Relaxed crystal structures

LiGe3As3 (R3m), relaxed in r2SCAN+rVV10:
{"group": "R3m", "cell": {"a": 3.725, "c": 35.074}, "sites": [["Li", "3a", 0, 0, 0], ["As", "3a", 0, 0, 0.7182], ["Ge", "3a", 0, 0, 0.4203], ["As", "3a", 0, 0, 0.1493], ["Ge", "3a", 0, 0, 0.8511], ["Ge", "3a", 0, 0, 0.5792], ["As", "3a", 0, 0, 0.2819]]}

TlGeAs (P-3m1), relaxed in r2SCAN+rVV10:
{"group": "P-3m1", "cell": {"a": 3.73, "c": 12.689}, "sites": [["Ge", "2c", 0, 0, 0.0978], ["As", "2d", "1/3", "2/3", 0.1906], ["Tl", "2d", "1/3", "2/3", 0.6053]]}

W2Ga4Ge (P4/mbm), relaxed in r2SCAN+rVV10:
{"group": "P4/mbm", "cell": {"a": 9.035, "c": 2.72}, "sites": [["W", "4h", 0.1762, 0.6762, 0.5], ["Ge", "2d", 0, 0.5, 0], ["Ga", "8i", 0.0637, 0.1991, 0]]}

W2Ga5 (P4/mbm), relaxed in r2SCAN+rVV10:
{"group": "P4/mbm", "cell": {"a": 9.043, "c": 2.7}, "sites": [["W", "4h", 0.1795, 0.6795, 0.5], ["Ga", "2d", 0, 0.5, 0], ["Ga", "8i", 0.0582, 0.1993, 0]]}

Cu2GeTe3 (Pm), relaxed in r2SCAN+rVV10:
{"group": "Pm", "cell": {"a": 7.177, "b": 3.883, "c": 11.123, "beta": 93.02}, "sites": [["Cu", "1b", 0.002, 0.5, 0.024], ["Cu", "1b", 0.5048, 0.5, 0.0238], ["Cu", "1a", 0.2496, 0, 1.0039], ["Cu", "1a", 0.7531, 0, 1.0106], ["Te", "1a", 0.0225, 0, 0.1786], ["Te", "1a", 0.5083, 0, 0.1767], ["Te", "1b", 0.2415, 0.5, 0.8535], ["Te", "1b", 0.7385, 0.5, 0.8553], ["Ge", "1b", 0.2911, 0.5, 0.4147], ["Ge", "1a", 0.7775, 0, 0.4209], ["Te", "1b", 0.9714, 0.5, 0.5461], ["Te", "1a", 0.4596, 0, 0.5576]]}

CuGeAsTe (P21/c), relaxed in r2SCAN+rVV10:
{"group": "P2_1/a", "cell": {"a": 6.528, "b": 3.831, "c": 15.442, "beta": 91.96}, "sites": [["Cu", "4e", 0.3761, 0.7502, 0.0137], ["Te", "4e", 0.3852, 0.2502, 0.1253], ["Ge", "4e", 0.9928, 0.0014, 0.4211], ["As", "4e", 0.6523, -0.0026, 0.3493]]}

CuGeAsTe (P21/c), relaxed in r2SCAN:
{"group": "P2_1/a", "cell": {"a": 6.562, "b": 3.851, "c": 16.02, "beta": 91.97}, "sites": [["Cu", "4e", 0.3761, 0.7502, 0.0131], ["Te", "4e", 0.3851, 0.2502, 0.1204], ["Ge", "4e", 0.993, 0.0005, 0.4237], ["As", "4e", 0.6526, 0.999, 0.3548]]}

CuGe2AsTe (P21/c), relaxed in r2SCAN+rVV10:
{"group": "P2_1/a", "cell": {"a": 6.65, "b": 3.872, "c": 18.651, "beta": 95.04}, "sites": [["Cu", "4e", 0.1275, 0.7497, 0.0104], ["Te", "4e", 0.1502, 0.2497, 0.1023], ["Ge", "4e", 0.8271, 0.0039, 0.4767], ["Ge", "4e", 0.7942, 0.0039, 0.3454], ["As", "4e", 0.4458, -0.005, 0.2865]]}

Cu2Ge3As2Te2 (Pc), relaxed in r2SCAN+rVV10:
{"group": "Pa", "cell": {"a": 6.607, "b": 3.856, "c": 33.527, "beta": 90.98}, "sites": [["Te", "2a", 0.7446, 0.5, 0.9423], ["Cu", "2a", 0.749, 0, 0.9934], ["Cu", "2a", 0.0001, 0.5004, 0.0054], ["Te", "2a", 0.0045, 0.0003, 0.0564], ["Te", "2a", 0.763, 0.5004, 0.1552], ["Cu", "2a", 0.7675, 0.0004, 0.2063], ["Cu", "2a", 0.0185, 0.5, 0.2182], ["Te", "2a", 0.0229, 0, 0.2693], ["As", "2a", 0.7815, 0.2544, 0.3717], ["Ge", "2a", 0.4502, 0.2468, 0.4044], ["Ge", "2a", 0.4557, 0.2481, 0.477], ["As", "2a", 0.1243, 0.2517, 0.5097], ["As", "2a", 0.469, 0.2506, 0.6026], ["Ge", "2a", 0.1376, 0.2493, 0.6354], ["Ge", "2a", 0.1438, 0.2482, 0.7081], ["Ge", "2a", 0.8115, 0.2521, 0.7342], ["Ge", "2a", 0.8173, 0.2532, 0.807], ["As", "2a", 0.486, 0.2457, 0.8398]]}

CuGeSiAsTe (P21/c), relaxed in r2SCAN:
{"group": "P2_1/a", "cell": {"a": 6.596, "b": 3.849, "c": 19.216, "beta": 94.94}, "sites": [["Cu", "4e", 0.1277, 0.7499, 0.0106], ["Te", "4e", 0.1502, 0.2501, 0.1004], ["Si", "4e", 0.8277, 0.0011, 0.4797], ["Ge", "4e", 0.7959, 0.0015, 0.3543], ["As", "4e", 0.4472, -0.0019, 0.2966]]}

Cu2Ge3As2Te2 (Imm2), relaxed in r2SCAN+rVV10:
{"group": "Imm2", "cell": {"a": 4.068, "b": 36.777, "c": 5.738}, "sites": [["Ge", "2a", 0, 0, 0], ["Ge", "4d", 0, 0.5523, 0.016], ["Cu", "4d", 0, 0.1074, 0.0155], ["Cu", "4d", 0, 0.6695, 0.0161], ["Ge", "4d", 0, 0.225, 0.0176], ["Ge", "2b", 0, 0.5, 0.7477], ["As", "4d", 0, 0.0566, 0.771], ["Te", "4d", 0, 0.6117, 0.7725], ["Te", "4d", 0, 0.1655, 0.7728], ["As", "4d", 0, 0.7202, 0.772]]}

Cu2Ge3As2Te2 (Cmc21), relaxed in r2SCAN+rVV10:
{"group": "Cmc2_1", "cell": {"a": 36.824, "b": 6.973, "c": 6.676}, "sites": [["Ge", "4a", 0, 0.3279, 0], ["Ge", "8b", 0.0519, 0.842, 0.0124], ["Cu", "8b", 0.1073, 0.3338, 0.0129], ["Cu", "8b", 0.1696, 0.8337, 0.0133], ["Ge", "8b", 0.2256, 0.3414, 0.0129], ["Ge", "4a", 0, 0.3366, 0.3753], ["As", "8b", 0.0565, 0.8267, 0.3867], ["Te", "8b", 0.1107, 0.3215, 0.391], ["Te", "8b", 0.1665, 0.8217, 0.3914], ["As", "8b", 0.2202, 0.3269, 0.3878]]}
